Relaxed point defects in Al3BO6 (Pm)

Each is one defect in a periodic cell, named by the atoms that it adds and removes. Nearby atoms may have rearranged, and its site needn't be the most stable one. Unless it was free, the lattice is the bulk crystal's, which may come from another functional.

One interstitial H atom (Al18B6HO36, net moment 1 μB), relaxed in r2SCAN with the lattice free:
61
Lattice="7.5979 5.5564 -0.0045 -7.598 5.5564 0.0045 7.5262 22.2256 7.6235" pbc="T T T"
Al -0.031 1.471 0.045
Al -0.036 4.088 0.041
Al -0.035 7.028 0.041
O -3.815 8.338 0.017
O 3.783 8.334 0.013
Al -0.031 9.644 0.045
O -1.032 8.337 0.74
O 6.566 8.335 0.736
O -0.979 5.558 0.957
O -0.965 11.114 0.973
Al -2.672 8.339 1.242
Al 4.926 8.333 1.237
O 1.134 7.125 1.713
O 1.137 9.543 1.713
B 5.463 11.114 1.748
O 1.137 12.685 1.713
O 1.134 15.103 1.714
B -2.132 11.114 1.756
B 1.749 8.334 2.086
O 4.906 9.91 2.142
O 4.906 12.318 2.142
B 1.749 13.894 2.086
O -2.682 9.908 2.159
O -2.683 12.32 2.159
Al 1.148 11.114 2.576
Al 1.156 16.671 2.581
O 2.885 13.894 2.887
O 2.885 19.447 2.887
O 2.737 11.114 3.22
O 2.743 16.67 3.223
Al 3.822 12.456 3.812
Al 3.826 15.329 3.819
Al 3.826 18.012 3.819
Al 3.822 20.885 3.812
O 7.877 16.67 4.143
O 0.282 16.671 4.151
O 4.884 16.671 4.424
O 4.883 22.227 4.415
O 4.897 13.89 4.487
O 4.897 19.451 4.486
Al 6.411 16.67 5.178
Al 6.407 22.227 5.174
O 2.693 18.089 5.309
O 2.688 20.806 5.301
O 10.291 20.809 5.304
Al 1.692 22.227 5.347
Al 9.292 22.227 5.348
O 2.688 23.648 5.301
B 5.817 19.45 5.529
B 5.817 25.004 5.529
O 6.323 18.254 6.024
O 6.325 20.646 6.023
O 6.325 23.808 6.023
O 6.323 26.2 6.024
Al 2.573 25.004 6.397
Al 10.171 25.006 6.393
O 8.257 22.227 6.827
O 8.249 27.783 6.819
O 0.94 25.004 6.986
O 8.538 25.006 6.981
H 11.453 27.783 7.393
